Relaxed point defects in Mg3V2O8 (Cmce)

Each is one defect in a periodic cell, named by the atoms that it adds and removes. Nearby atoms may have rearranged, and its site needn't be the most stable one. Unless it was free, the lattice is the bulk crystal's, which may come from another functional.

V in place of one O atom (Mg18O47V13, charge +1, atomic moments summing to 1.6 μB), loosely relaxed in r2SCAN:
78
Lattice="6.0316 0 -8.2922 -3.0158 -5.7181 -8.2922 -3.0158 5.7181 -8.2922" pbc="T T T"
O -0.007 0.039 -22.848
V -0.021 -1.371 -21.73
O 1.373 -1.339 -20.753
O 1.41 1.34 -20.74
V 0.049 1.342 -19.723
Mg -1.518 -1.581 -18.702
Mg 1.518 -1.536 -18.688
O -3.006 -0.036 -18.688
O 0.002 -0.077 -18.593
O 0.015 -2.852 -18.406
V -2.947 1.369 -17.593
V 0.329 2.432 -16.898
O -1.423 1.34 -16.665
O 1.344 4.209 -16.685
O 1.382 -4.447 -16.567
O -1.725 -1.419 -16.62
O 1.69 -1.241 -16.605
Mg 2.964 5.634 -16.577
Mg -0.09 -0.358 -16.5
V -3.084 -1.395 -15.589
V 3.06 -1.344 -15.586
O 0.064 2.788 -14.907
O 3.028 -2.828 -14.728
Mg 1.528 -4.14 -14.482
O -2.998 0.034 -14.506
O 0.016 0.022 -14.534
O 2.996 0.063 -14.469
Mg -1.478 1.546 -14.512
Mg -4.509 1.558 -14.527
O 0.015 -2.798 -14.356
Mg 1.501 1.543 -14.347
O -2.982 2.874 -14.343
O 2.998 2.869 -14.304
V 0.016 -1.376 -13.408
Mg -3.002 -0.024 -12.47
O -1.381 1.342 -12.456
O -1.612 4.396 -12.46
Mg 0.006 -5.66 -12.401
O 1.67 -4.356 -12.393
O -1.624 -4.331 -12.411
O -1.375 -1.36 -12.43
O 1.421 -1.349 -12.44
Mg 3.034 0.011 -12.44
O 1.392 1.341 -12.363
O 1.605 4.381 -12.445
V -0.03 1.379 -11.42
O -3.022 -2.869 -10.526
O 3.046 -2.833 -10.521
Mg 4.576 -1.452 -10.454
O -3.026 -0.059 -10.457
O -0.027 2.844 -10.537
Mg -1.514 -1.559 -10.357
Mg 1.482 -1.487 -10.414
O 3.017 -0.013 -10.42
Mg -1.508 4.191 -10.372
O -0.031 -0.035 -10.319
O -3.011 2.867 -10.272
O 0.023 -2.899 -10.198
V -2.992 1.393 -9.412
V 3.023 1.365 -9.28
O 1.599 -1.404 -8.36
O -1.288 -4.403 -8.296
O -1.587 -1.357 -8.28
Mg -0.025 0.019 -8.293
O -1.735 1.329 -8.257
O 1.648 1.292 -8.267
O -1.453 4.343 -8.281
V 2.908 -1.161 -7.255
O -0.027 2.872 -6.393
O 0.024 0.038 -6.261
Mg -1.524 1.556 -6.214
Mg 1.508 1.59 -6.182
O 3.04 0.18 -6.07
V 0.018 -1.375 -5.157
O -1.391 -1.334 -4.192
O -1.385 1.355 -4.138
V 0 1.397 -3.143
O 0.021 -0.015 -2.033

V in place of one O atom (Mg18O47V13, charge +3, atomic moments summing to 1.8 μB), loosely relaxed in r2SCAN:
78
Lattice="6.0316 0 -8.2922 -3.0158 -5.7181 -8.2922 -3.0158 5.7181 -8.2922" pbc="T T T"
O -0.021 0.033 -22.851
V -0.035 -1.344 -21.697
O 1.424 1.392 -20.776
O 1.344 -1.28 -20.694
V 0.064 1.44 -19.792
Mg -1.632 -1.668 -18.68
Mg 1.592 -1.535 -18.669
O -3.006 -0.038 -18.687
O 0.202 0.334 -18.38
O 0.021 -2.717 -18.314
V -2.952 1.36 -17.6
V 0.249 2.181 -17.091
O 1.243 4.138 -16.717
O 1.376 -4.465 -16.569
O -1.795 -1.425 -16.645
O 1.763 -1.183 -16.622
O -1.467 1.319 -16.612
Mg -0.084 -0.599 -16.406
V -3.142 -1.399 -15.593
V 3.108 -1.33 -15.568
O 0.067 2.701 -15.024
O 3.031 -2.823 -14.738
Mg 1.535 -4.148 -14.518
O -3.035 0.029 -14.514
O 0.027 -0.001 -14.53
O 3.011 0.086 -14.46
Mg -1.513 1.485 -14.512
Mg -4.489 1.592 -14.542
O 0.02 -2.828 -14.385
O -2.953 2.889 -14.367
Mg 1.506 1.502 -14.307
O 2.957 2.892 -14.267
V 0.031 -1.413 -13.405
Mg -2.987 -0.054 -12.487
O -1.392 1.315 -12.478
O -1.609 4.382 -12.461
Mg -0.016 -5.683 -12.412
O 1.671 -4.356 -12.427
O -1.601 -4.345 -12.437
O -1.356 -1.392 -12.436
O 1.432 -1.353 -12.438
Mg 3.042 0.025 -12.436
O 1.61 4.423 -12.376
O 1.384 1.353 -12.338
V -0.056 1.349 -11.425
O 3.043 -2.746 -10.557
O -2.984 -2.892 -10.518
Mg 4.579 -1.398 -10.496
O -2.954 -0.089 -10.48
O -0.115 2.798 -10.52
Mg -1.478 -1.584 -10.352
Mg 1.48 -1.421 -10.41
O 3.013 0.04 -10.404
Mg -1.568 4.157 -10.376
O -0.03 -0.048 -10.302
O 0.078 -2.902 -10.18
O -3.107 2.822 -10.22
V -2.989 1.33 -9.406
V 3.019 1.425 -9.275
Mg -2.968 -5.663 -8.309
O -1.304 -4.379 -8.316
O -1.545 -1.355 -8.26
O 1.633 -1.343 -8.281
Mg -0.036 0.065 -8.28
O -1.741 1.337 -8.263
O 1.642 1.342 -8.287
O -1.509 4.341 -8.286
V 2.991 -1.311 -7.278
O -0.056 2.882 -6.385
O 0.021 0.06 -6.258
O 3.041 0.035 -6.158
Mg -1.539 1.576 -6.186
Mg 1.482 1.595 -6.198
V 0.027 -1.366 -5.173
O -1.389 -1.325 -4.214
O -1.38 1.378 -4.12
V 0.023 1.392 -3.158
O 0.019 -0.024 -2.035

V in place of one O atom (Mg18O47V13, charge +5), loosely relaxed in r2SCAN:
78
Lattice="6.0316 0 -8.2922 -3.0158 -5.7181 -8.2922 -3.0158 5.7181 -8.2922" pbc="T T T"
O 0.026 0.132 -22.86
O 1.337 1.533 -20.869
O 1.297 -1.094 -20.796
V 0.013 0.418 -20.195
O -2.971 -0.05 -18.735
Mg 1.516 -1.68 -18.567
Mg -1.598 -1.644 -18.577
O 0.013 -0.144 -18.589
O -0.044 -2.886 -18.527
V -2.945 1.366 -17.606
O 1.43 -4.289 -16.613
O -1.617 -1.419 -16.572
O 1.691 1.151 -16.574
O -1.596 1.304 -16.573
O 1.642 -1.4 -16.52
Mg -0.074 -0.09 -16.53
O 1.414 4.447 -16.479
V 3.017 -0.526 -16.071
V -3.008 -1.401 -15.6
Mg -4.306 1.407 -14.653
O 0.017 2.878 -14.658
Mg 1.332 -4.316 -14.641
O -2.939 -0.008 -14.463
O 0.046 -0.007 -14.507
Mg -1.475 1.566 -14.493
O 0.043 -2.826 -14.359
O 3.01 0.068 -14.443
Mg 1.439 1.537 -14.449
O 3.004 2.817 -14.397
O -3.031 2.894 -14.362
V 3.021 4.311 -13.644
V 0.134 -1.413 -13.436
O 1.727 -4.172 -12.586
O -1.616 -4.321 -12.463
O 1.661 -1.512 -12.456
O 4.386 -1.502 -12.481
Mg -2.861 -0.09 -12.46
O -1.779 4.394 -12.453
O 1.731 4.64 -12.521
O -1.22 -1.369 -12.429
Mg 3.005 0.154 -12.364
O -1.432 1.341 -12.42
O 1.341 1.316 -12.42
V 3.043 -2.924 -12.097
V -0.052 1.359 -11.426
O -2.989 -2.824 -10.623
O -0.086 2.834 -10.558
O 3.06 -2.738 -10.449
Mg -1.42 -1.65 -10.358
O -3.072 -0.018 -10.38
O 3.002 0.015 -10.356
Mg -1.517 4.227 -10.36
O -0.032 -0.047 -10.307
O 0.114 -2.895 -10.203
Mg 1.49 -1.435 -10.247
Mg 4.529 -1.341 -10.219
O -3.087 2.956 -10.222
V -3.081 1.48 -9.424
V 3.003 1.419 -9.261
Mg -2.969 -5.604 -8.358
O -1.355 -4.325 -8.342
O -1.648 -1.385 -8.261
Mg 0.042 -0.014 -8.269
O -1.788 1.163 -8.299
O 1.624 1.365 -8.271
O -1.399 4.401 -8.27
O 1.611 -1.351 -8.242
V 2.994 -1.381 -7.263
O -0.041 2.869 -6.393
O -0.059 0.014 -6.242
Mg -1.467 1.536 -6.172
Mg 1.477 1.584 -6.216
O 2.945 0.026 -6.149
V -0.113 -1.395 -5.165
O -1.381 1.338 -4.15
Mg 2.878 0.017 -4.148
V 0.024 1.406 -3.181
O 0.014 0.01 -2.066

V in place of one O atom (Mg18O47V13, charge +7), loosely relaxed in r2SCAN:
78
Lattice="6.0316 0 -8.2922 -3.0158 -5.7181 -8.2922 -3.0158 5.7181 -8.2922" pbc="T T T"
O 0.007 0.046 -22.86
V 0.003 -1.318 -21.711
O 1.447 1.469 -20.791
O 1.379 -1.195 -20.683
V 0.049 1.469 -19.912
Mg 1.629 -1.659 -18.766
O -3.015 0.039 -18.761
Mg -1.603 -1.568 -18.681
O 0.061 0.484 -18.359
O 0.033 -2.55 -18.1
V 0.074 1.911 -17.176
O -1.828 -1.211 -16.689
O 1.36 4.339 -16.743
O 1.403 -4.388 -16.623
O 1.893 -1.134 -16.61
O -1.53 1.463 -16.624
O 1.701 1.502 -16.632
Mg -0.009 -1.541 -16.157
V -3.161 -1.335 -15.637
V 3.157 -1.42 -15.447
O 0.028 2.678 -15.207
O 3.055 -2.888 -14.674
O -2.994 -2.766 -14.729
Mg 1.516 -4.212 -14.57
O 0.051 -0.067 -14.595
O -3.047 0.087 -14.552
O 3.076 0.118 -14.583
Mg -4.456 1.541 -14.581
O 0.074 -2.762 -14.524
Mg -1.521 1.508 -14.501
Mg 1.502 1.554 -14.443
O 2.991 2.908 -14.258
V 0.075 -1.37 -13.413
O -1.564 -4.333 -12.463
O 1.666 -4.245 -12.506
O -1.332 -1.369 -12.473
O 1.506 -1.334 -12.486
Mg -2.94 -0.049 -12.547
Mg 3.027 0.148 -12.484
O -1.423 1.355 -12.483
O -1.639 4.367 -12.47
O 1.345 1.389 -12.447
O 1.673 4.529 -12.364
V -0.057 1.409 -11.466
O -0.078 2.865 -10.564
O -2.897 -2.889 -10.518
Mg -1.385 -1.597 -10.472
Mg 1.483 -1.351 -10.473
Mg 4.476 -1.206 -10.51
O -2.962 -0.002 -10.465
O 2.979 0.126 -10.461
O 3.096 -2.806 -10.397
Mg -1.45 4.279 -10.4
O -0.02 -0.003 -10.346
O 0.115 -2.868 -10.222
V -0.028 -4.321 -9.382
V 3.034 1.466 -9.294
V -2.881 0.515 -8.86
O -1.378 -4.321 -8.394
O 1.702 -1.31 -8.398
O -1.655 -1.063 -8.364
O -1.609 1.471 -8.443
Mg 0.123 0.106 -8.316
O 1.7 1.405 -8.268
O -1.526 4.332 -8.346
V 3.05 -1.303 -7.38
O 0.011 0.093 -6.29
O 3.053 0.007 -6.22
Mg 1.505 1.622 -6.188
O 0.017 -2.774 -6.139
Mg -1.44 1.675 -6.149
V 0.006 -1.337 -5.193
O -1.425 -1.305 -4.22
Mg 2.981 -0.013 -4.201
O -1.349 1.428 -4.104
V 0.075 1.391 -3.174
O 0.045 -0.058 -2.073
Mg 0.013 0.003 -0.033

V in place of one O atom (Mg18O47V13, charge -1), loosely relaxed in r2SCAN:
78
Lattice="6.0316 0 -8.2922 -3.0158 -5.7181 -8.2922 -3.0158 5.7181 -8.2922" pbc="T T T"
O 0.001 0.024 -22.857
V -0.021 -1.376 -21.722
O 1.386 -1.344 -20.753
O 1.422 1.359 -20.748
V 0.053 1.357 -19.712
Mg -1.506 -1.546 -18.683
Mg 1.514 -1.521 -18.681
O -2.998 -0.05 -18.702
O 0.013 -0.088 -18.582
O 0.018 -2.85 -18.422
V -2.936 1.381 -17.599
V 0.387 2.421 -16.86
O -1.351 1.416 -16.706
O 1.413 4.194 -16.716
O 1.386 -4.455 -16.567
O -1.693 -1.378 -16.609
O 1.687 -1.275 -16.592
Mg 3.013 5.678 -16.59
Mg -0.041 -0.301 -16.502
V -3.069 -1.39 -15.586
V 3.064 -1.368 -15.577
O 0.064 2.763 -14.891
O 3.029 -2.858 -14.715
Mg 1.528 -4.185 -14.479
O -2.993 0.041 -14.486
O -0.007 -0.015 -14.508
Mg -4.503 1.548 -14.521
Mg -1.483 1.514 -14.522
O 2.999 0.036 -14.448
Mg 1.512 1.48 -14.4
O -2.966 2.871 -14.355
O 0.012 -2.849 -14.335
O 2.98 2.857 -14.293
V 0.001 -1.413 -13.384
O -1.387 1.359 -12.466
O -1.611 4.399 -12.467
Mg 0.023 -5.681 -12.42
O 1.659 -4.377 -12.4
O -1.614 -4.344 -12.437
O -1.401 -1.352 -12.41
O 1.42 -1.361 -12.42
Mg -3.014 0.014 -12.436
Mg 3.027 0.001 -12.431
O 1.395 1.332 -12.39
O 1.608 4.364 -12.432
V -0.026 1.394 -11.436
O -3.024 -2.858 -10.537
Mg 4.601 -1.471 -10.473
O 0 2.857 -10.541
O 3.04 -2.828 -10.42
Mg 1.465 -1.483 -10.394
O -3.079 -0.026 -10.42
O 3.017 -0.029 -10.412
Mg -1.483 4.199 -10.377
Mg -1.531 -1.531 -10.34
O -0.043 -0.011 -10.32
O -2.971 2.885 -10.307
O 0.002 -2.862 -10.201
V -3.134 1.454 -9.363
V 3.017 1.373 -9.279
O -1.292 -4.4 -8.271
O -1.582 -1.35 -8.282
O 1.517 -1.324 -8.332
Mg -0.1 0.1 -8.306
O 1.622 1.327 -8.283
O -1.437 4.346 -8.287
O -1.822 1.365 -8.224
V 2.919 -1.272 -7.371
O -0.009 2.858 -6.403
O -0.004 0.053 -6.271
Mg 1.519 1.54 -6.209
Mg -1.537 1.566 -6.21
O 3.054 0.073 -6.122
V 0.022 -1.371 -5.173
O -1.395 -1.344 -4.2
O -1.389 1.349 -4.141
V 0.012 1.404 -3.157
O 0.028 -0.007 -2.043

V in place of one O atom (Mg18O47V13, charge +2, atomic moments summing to 2.6 μB), loosely relaxed in r2SCAN:
78
Lattice="6.0316 0 -8.2922 -3.0158 -5.7181 -8.2922 -3.0158 5.7181 -8.2922" pbc="T T T"
O -0.014 0.04 -22.852
V -0.024 -1.37 -21.734
O 1.369 -1.336 -20.753
O 1.393 1.34 -20.74
V 0.036 1.326 -19.736
Mg -1.53 -1.6 -18.703
Mg 1.528 -1.55 -18.693
O -3.005 -0.03 -18.681
O 0.009 -0.051 -18.599
O 0.018 -2.846 -18.395
V -2.943 1.366 -17.59
V 0.267 2.504 -16.878
O -1.409 1.341 -16.66
O 1.334 4.175 -16.665
O 1.367 -4.478 -16.563
O -1.734 -1.417 -16.629
O 1.701 -1.202 -16.62
Mg 3.002 5.676 -16.587
Mg -0.097 -0.379 -16.49
V -3.092 -1.394 -15.595
V 3.066 -1.333 -15.59
O 0.081 2.802 -14.931
O 3.03 -2.821 -14.742
Mg 1.53 -4.123 -14.497
O -3.005 0.038 -14.512
O 0.023 0.039 -14.539
O 3 0.073 -14.471
Mg -1.485 1.531 -14.501
Mg -4.505 1.569 -14.531
O 0.015 -2.788 -14.372
O -2.97 2.875 -14.351
Mg 1.501 1.528 -14.308
O 2.983 2.868 -14.307
V 0.022 -1.373 -13.415
Mg -2.996 -0.045 -12.482
O -1.381 1.334 -12.454
O -1.613 4.391 -12.46
Mg -0.01 -5.66 -12.391
O -1.621 -4.328 -12.411
O 1.669 -4.349 -12.404
O -1.365 -1.367 -12.434
O 1.429 -1.355 -12.449
Mg 3.044 0.007 -12.441
O 1.603 4.391 -12.446
O 1.396 1.337 -12.34
V -0.034 1.369 -11.411
O -3.015 -2.878 -10.519
O 3.032 -2.86 -10.492
Mg 4.581 -1.449 -10.476
O -3.014 -0.061 -10.468
O -0.042 2.834 -10.53
Mg -1.508 -1.57 -10.358
Mg 1.477 -1.469 -10.431
O 3.021 -0.029 -10.415
Mg -1.52 4.178 -10.372
O -0.029 -0.046 -10.308
O -3.038 2.847 -10.257
O 0.04 -2.903 -10.186
V -2.992 1.371 -9.41
V 3.016 1.362 -9.285
O -1.291 -4.397 -8.306
O -1.58 -1.352 -8.279
O 1.655 -1.414 -8.346
Mg -0.02 0.017 -8.286
O -1.737 1.331 -8.27
O 1.643 1.288 -8.275
O -1.462 4.345 -8.286
V 2.947 -1.137 -7.229
O -0.039 2.877 -6.395
O 0.025 0.039 -6.262
Mg -1.526 1.561 -6.206
Mg 1.497 1.608 -6.181
O 3.032 0.192 -6.063
V 0.02 -1.375 -5.161
O -1.394 -1.347 -4.199
O -1.384 1.354 -4.134
V 0.003 1.393 -3.143
O 0.018 -0.026 -2.034

V in place of one O atom (Mg18O47V13, charge +4, atomic moments summing to 0.9 μB), loosely relaxed in r2SCAN:
78
Lattice="6.0316 0 -8.2922 -3.0158 -5.7181 -8.2922 -3.0158 5.7181 -8.2922" pbc="T T T"
O 0.025 0.246 -22.918
O 1.32 1.529 -20.868
O -1.261 -1.019 -20.769
O 1.272 -1.042 -20.758
V 0.012 0.339 -20.173
Mg 1.483 -1.668 -18.651
O -2.983 -0.033 -18.72
Mg -1.571 -1.617 -18.648
O 0.016 -0.156 -18.528
V -2.934 1.38 -17.603
O 1.405 -4.281 -16.619
O -1.642 -1.423 -16.599
O 1.7 1.13 -16.563
O -1.587 1.315 -16.567
O 1.646 -1.424 -16.543
Mg -0.079 -0.107 -16.532
O 1.426 4.442 -16.462
V 3.008 -0.544 -16.08
V -3.013 -1.404 -15.602
O 0.009 2.874 -14.65
Mg 1.353 -4.305 -14.63
Mg -4.326 1.414 -14.637
O -2.937 -0.003 -14.478
O 0.04 -0.009 -14.513
Mg -1.48 1.555 -14.49
O 0.036 -2.825 -14.361
O 3.009 0.015 -14.446
Mg 1.44 1.532 -14.44
O 3.002 2.724 -14.352
O -3.027 2.896 -14.356
V 3.017 4.325 -13.795
V 0.123 -1.412 -13.433
O 1.738 -4.175 -12.579
O -1.596 -4.329 -12.456
O 1.644 -1.509 -12.459
O 4.412 -1.492 -12.465
Mg -2.927 -0.083 -12.468
O -1.76 4.403 -12.45
O -1.237 -1.359 -12.434
Mg 3.007 0.14 -12.368
O -1.449 1.333 -12.415
O 1.321 1.28 -12.414
V 3.045 -2.923 -12.097
V -0.066 1.357 -11.423
O -2.995 -2.823 -10.625
O -0.078 2.843 -10.57
O 3.061 -2.737 -10.441
Mg -1.431 -1.636 -10.366
O -3.052 -0.01 -10.37
O 3.002 0.005 -10.357
Mg -1.506 4.24 -10.354
O -0.035 -0.045 -10.298
O 0.11 -2.879 -10.204
Mg 1.495 -1.437 -10.246
Mg 4.533 -1.35 -10.216
O 2.959 2.812 -10.248
O -3.072 2.959 -10.204
V -3.072 1.478 -9.41
V 2.985 1.415 -9.264
Mg -2.97 -5.56 -8.355
O -1.339 -4.304 -8.344
O -1.643 -1.389 -8.271
Mg 0.036 -0.026 -8.26
O -1.776 1.159 -8.293
O 1.605 1.361 -8.271
O -1.419 4.404 -8.253
O 1.619 -1.351 -8.239
V 3 -1.383 -7.253
O -0.031 2.864 -6.394
O -0.054 0.013 -6.237
O 2.947 0.032 -6.158
Mg -1.468 1.536 -6.163
Mg 1.479 1.571 -6.214
V -0.1 -1.394 -5.152
Mg 2.956 0.03 -4.148
O -1.362 1.309 -4.142
V 0.039 1.402 -3.178
O 0.018 0.011 -2.052

V in place of one O atom (Mg18O47V13, charge +6, atomic moments summing to 0.9 μB), loosely relaxed in r2SCAN:
78
Lattice="6.0316 0 -8.2922 -3.0158 -5.7181 -8.2922 -3.0158 5.7181 -8.2922" pbc="T T T"
O 0.01 0.05 -22.861
V 0.002 -1.332 -21.727
O 1.463 1.442 -20.783
O 1.395 -1.241 -20.729
V 0.059 1.506 -19.895
Mg 1.587 -1.573 -18.779
O -3.018 0.045 -18.758
Mg -1.579 -1.528 -18.693
O 0.09 0.359 -18.496
O 0.036 -2.551 -18.115
V 0.065 1.763 -17.175
O -1.82 -1.256 -16.682
O 1.379 4.418 -16.717
O 1.406 -4.333 -16.608
O 1.902 -1.147 -16.606
O -1.577 1.411 -16.636
O 1.752 1.484 -16.626
Mg 0.003 -1.573 -16.156
V -3.155 -1.342 -15.637
V 3.167 -1.432 -15.448
O 0.012 2.707 -15.174
O 3.052 -2.89 -14.655
O -2.993 -2.77 -14.719
O 0.058 -0.071 -14.612
O -3.036 0.086 -14.558
O 3.083 0.102 -14.577
Mg -4.465 1.529 -14.562
Mg 1.516 -4.225 -14.543
O 0.076 -2.763 -14.502
Mg -1.522 1.528 -14.514
Mg 1.502 1.576 -14.467
O 3.004 2.901 -14.291
V 0.078 -1.359 -13.409
O 1.66 -4.28 -12.488
O -1.336 -1.355 -12.481
O 1.499 -1.331 -12.47
Mg -2.956 -0.03 -12.548
Mg 3.024 0.144 -12.479
O -1.413 1.358 -12.489
O 1.35 1.389 -12.466
O -1.641 4.371 -12.46
O -1.576 -4.329 -12.449
O 1.658 4.468 -12.4
V -0.045 1.42 -11.474
O -0.063 2.882 -10.577
O -2.94 -2.853 -10.539
Mg -1.402 -1.577 -10.478
Mg 4.456 -1.222 -10.472
O -2.945 -0.001 -10.465
O 2.982 0.143 -10.458
O 3.099 -2.809 -10.383
Mg 1.5 -1.374 -10.441
O -0.009 0.009 -10.358
Mg -1.446 4.296 -10.398
O 0.089 -2.853 -10.223
V -0.052 -4.307 -9.382
V 3.039 1.479 -9.285
V -2.863 0.518 -8.852
O -1.399 -4.308 -8.388
O 1.678 -1.253 -8.39
O -1.641 -1.076 -8.36
O -1.576 1.458 -8.423
Mg 0.134 0.12 -8.318
O 1.699 1.445 -8.262
O -1.519 4.344 -8.35
V 3.041 -1.309 -7.393
O 0.008 0.092 -6.281
O 3.041 0.009 -6.22
Mg 1.51 1.61 -6.181
Mg -1.44 1.667 -6.156
O 0.001 -2.773 -6.125
V 0.002 -1.334 -5.181
O -1.421 -1.304 -4.199
Mg 2.999 -0.013 -4.204
O -1.358 1.422 -4.116
V 0.054 1.41 -3.169
O 0.032 -0.043 -2.071
Mg -0.003 0.014 -0.026

V in place of one Mg atom (Mg17O48V13, charge +3), loosely relaxed in r2SCAN:
78
Lattice="6.0316 0 -8.2922 -3.0158 -5.7181 -8.2922 -3.0158 5.7181 -8.2922" pbc="T T T"
O 0.111 0.11 -22.84
V 0.012 -1.388 -21.707
O 1.395 1.358 -20.935
O 1.388 -1.33 -20.726
V 0.006 1.365 -19.753
Mg -1.508 -1.58 -18.656
Mg 1.543 -1.588 -18.653
O -3.02 -0.005 -18.674
O 0.004 -0.004 -18.639
O 0.016 -2.861 -18.448
V -3.021 1.365 -17.558
O 1.416 -4.361 -16.573
O -1.639 -1.335 -16.575
Mg 0.024 -0.011 -16.58
O -1.643 1.328 -16.598
O 1.623 1.323 -16.573
O 1.387 4.366 -16.556
O 1.673 -1.378 -16.544
V -3.025 -1.389 -15.607
V 3.05 -1.368 -15.578
O 3.178 -2.977 -14.668
O -0.041 2.887 -14.689
O -0.01 0.033 -14.557
Mg 1.474 -4.194 -14.532
O 3.028 -0.001 -14.48
O -3.126 0.11 -14.473
V -4.521 1.539 -14.509
Mg -1.469 1.525 -14.49
Mg 1.481 1.576 -14.516
O -3.173 2.74 -14.355
O 0.047 -2.832 -14.333
O 3.019 2.884 -14.316
V 0.024 -1.37 -13.433
O -1.382 -1.353 -12.464
O -1.67 4.34 -12.477
O -1.622 -4.396 -12.449
O 1.645 -4.388 -12.421
O 1.415 -1.342 -12.446
Mg -2.965 -0.023 -12.417
Mg 2.993 0.067 -12.401
O -1.416 1.357 -12.45
O 1.369 1.361 -12.45
O 1.642 4.385 -12.446
V -0.017 1.384 -11.459
O 3.017 -2.898 -10.598
O -0.015 2.856 -10.573
O -2.976 -2.891 -10.545
Mg -1.498 -1.535 -10.396
Mg 1.508 -1.523 -10.364
O -3.039 -0.041 -10.4
O 3.026 -0.031 -10.381
Mg -1.542 4.13 -10.367
Mg 4.515 -1.533 -10.332
O -0.009 -0.03 -10.349
O -3.055 2.827 -10.183
O -0.001 -2.897 -10.128
V -3.026 1.37 -9.277
V 3.034 1.385 -9.27
O -1.631 -1.329 -8.279
O 1.605 -1.341 -8.282
Mg 5.985 -0.02 -8.312
Mg 0.024 0.068 -8.329
O -1.632 1.349 -8.288
O 1.647 1.362 -8.28
O -1.385 4.387 -8.295
O -1.393 -4.361 -8.088
V 2.996 -1.369 -7.295
O 0.001 2.883 -6.413
O -0.009 -0.002 -6.25
O 3.029 0.034 -6.172
Mg -1.506 1.559 -6.218
Mg 1.539 1.577 -6.214
V -0.031 -1.368 -5.151
O -1.383 -1.331 -4.158
Mg 2.994 -0.01 -4.148
O -1.382 1.348 -4.148
V 0.011 1.369 -3.159
O 0.025 -0.041 -2.037

V in place of one Mg atom (Mg17O48V13, charge +2, atomic moments summing to 1 μB), loosely relaxed in r2SCAN:
78
Lattice="6.0316 0 -8.2922 -3.0158 -5.7181 -8.2922 -3.0158 5.7181 -8.2922" pbc="T T T"
O 0.06 0.08 -22.837
V 0.009 -1.385 -21.713
O 1.405 1.35 -20.898
O 1.386 -1.341 -20.726
V 0.01 1.369 -19.762
Mg -1.508 -1.567 -18.656
Mg 1.535 -1.578 -18.654
O -3.024 -0.005 -18.673
O 0.009 -0.004 -18.64
O 0.011 -2.861 -18.453
V -3.024 1.369 -17.55
O 1.401 -4.372 -16.582
O 1.661 -1.369 -16.558
O -1.634 -1.333 -16.578
Mg 0.02 -0.012 -16.581
O -1.635 1.335 -16.601
O 1.624 1.328 -16.577
O 1.386 4.363 -16.565
V -3.022 -1.385 -15.6
V 3.046 -1.369 -15.586
O 3.122 -2.936 -14.697
O -0.03 2.881 -14.693
O -0.005 0.033 -14.554
Mg 1.489 -4.185 -14.528
O 3.027 0.007 -14.478
O -3.074 0.081 -14.476
V -4.522 1.542 -14.509
Mg -1.486 1.534 -14.493
Mg 1.489 1.568 -14.515
O 0.034 -2.837 -14.328
O -3.117 2.783 -14.326
O 3.016 2.878 -14.317
V 0.018 -1.372 -13.434
O -1.381 -1.356 -12.455
O -1.658 4.347 -12.464
O -1.624 -4.391 -12.445
O 1.637 -4.381 -12.419
O 1.406 -1.344 -12.443
Mg -2.977 -0.024 -12.429
Mg 3 0.048 -12.413
O -1.4 1.347 -12.44
O 1.378 1.356 -12.446
O 1.637 4.386 -12.443
V -0.007 1.382 -11.452
O 3.022 -2.892 -10.598
O -0.01 2.856 -10.568
O -2.985 -2.887 -10.547
Mg -1.5 -1.536 -10.386
Mg 1.508 -1.535 -10.364
O -3.033 -0.037 -10.404
O 3.02 -0.033 -10.388
Mg -1.534 4.139 -10.367
Mg 4.517 -1.535 -10.342
O -0.004 -0.033 -10.341
O -3.047 2.832 -10.182
O -0.005 -2.892 -10.129
V -3.023 1.371 -9.28
V 3.024 1.382 -9.277
O -1.628 -1.328 -8.289
O 1.614 -1.342 -8.286
Mg 0.018 0.049 -8.316
Mg 5.997 -0.022 -8.3
O -1.631 1.349 -8.293
O 1.638 1.358 -8.284
O -1.383 4.378 -8.296
O -1.402 -4.367 -8.124
V 3.002 -1.372 -7.296
O 0.003 2.878 -6.412
O -0.008 0.007 -6.252
O 3.024 0.034 -6.175
Mg -1.506 1.557 -6.218
Mg 1.53 1.569 -6.215
V -0.027 -1.369 -5.143
O -1.386 -1.329 -4.148
Mg 2.997 -0.012 -4.148
O -1.384 1.349 -4.144
V 0.008 1.37 -3.156
O 0.019 -0.037 -2.033
